Relaxed surfaces of ZrIn (P4/mmm)

Miller indices refer to the conventional cell with roughly a = 3.1 Å, c = 4.5 Å. A slab's termination, or an adsorbate's site, needn't be the most stable one. Unless it was free, the lattice is the bulk crystal's, which may come from another functional.

A (101) slab (6 In and 6 Zr atoms), relaxed in r2SCAN:
12
Lattice="3.1464 0 0 0 5.4353 0 0 0 27.828" pbc="T T F"
In 1.573 2.678 7.362
Zr 0 5.401 7.601
In 1.573 0.877 10.072
Zr 0 3.576 10.085
Zr 0 1.774 12.622
In 1.573 4.498 12.633
In 1.573 2.701 15.195
Zr 0 5.425 15.206
Zr 0 3.623 17.743
In 1.573 0.887 17.756
Zr 0 1.798 20.227
In 1.573 4.521 20.466

A (110) slab (7 In and 7 Zr atoms), relaxed in r2SCAN:
14
Lattice="4.432 0 0 0 4.4496 0 0 0 28.3489" pbc="T T F"
In 2.216 2.225 7.42
Zr 0 0 7.554
In 2.216 0 9.681
Zr 0 2.225 9.752
Zr 0 0 11.964
In 2.216 2.225 11.951
In 2.216 0 14.174
Zr 0 2.225 14.174
Zr 0 0 16.385
In 2.216 2.225 16.398
Zr 0 2.225 18.597
In 2.216 0 18.667
Zr 0 0 20.794
In 2.216 2.225 20.929

A (100) slab (10 In and 10 Zr atoms), relaxed in r2SCAN:
20
Lattice="3.1464 0 0 0 8.864 0 0 0 30.7319" pbc="T T F"
In 1.573 6.648 7.588
Zr 0 4.526 9.161
Zr 0 8.77 9.161
In 1.573 2.216 10.47
In 1.573 6.648 10.737
Zr 0 0.054 12.25
Zr 0 4.378 12.25
In 1.573 2.216 13.807
In 1.573 6.648 13.801
Zr 0 0 15.366
Zr 0 4.432 15.366
In 1.573 2.216 16.931
In 1.573 6.648 16.925
Zr 0 4.486 18.482
Zr 0 8.81 18.482
In 1.573 2.216 19.995
In 1.573 6.648 20.262
Zr 0 0.094 21.571
Zr 0 4.338 21.571
In 1.573 2.216 23.143

A (211) slab (12 In and 12 Zr atoms), relaxed in r2SCAN:
24
Lattice="5.4353 0 0 -1.7925 6.019 0 0 0 29.7525" pbc="T T F"
In -0.915 3.173 7.508
Zr 0.099 0.132 7.702
In 2.794 0.879 8.697
Zr 1.798 3.871 8.81
Zr 0.046 1.667 10.222
In -0.891 4.663 10.204
In 2.742 2.487 11.49
Zr 1.809 5.487 11.534
In 0.893 0.281 12.882
Zr 0.007 3.29 12.879
Zr 3.607 1.103 14.182
In 2.718 4.112 14.196
In 0.896 1.925 15.557
Zr 0.007 4.934 15.57
Zr 3.607 2.746 16.873
In 2.72 5.755 16.87
Zr 1.805 0.55 18.219
In 0.872 3.55 18.263
In 4.505 1.373 19.548
Zr 3.568 4.369 19.53
Zr 1.816 2.166 20.942
In 0.82 5.158 21.055
Zr 3.515 5.904 22.05
In 4.529 2.863 22.244
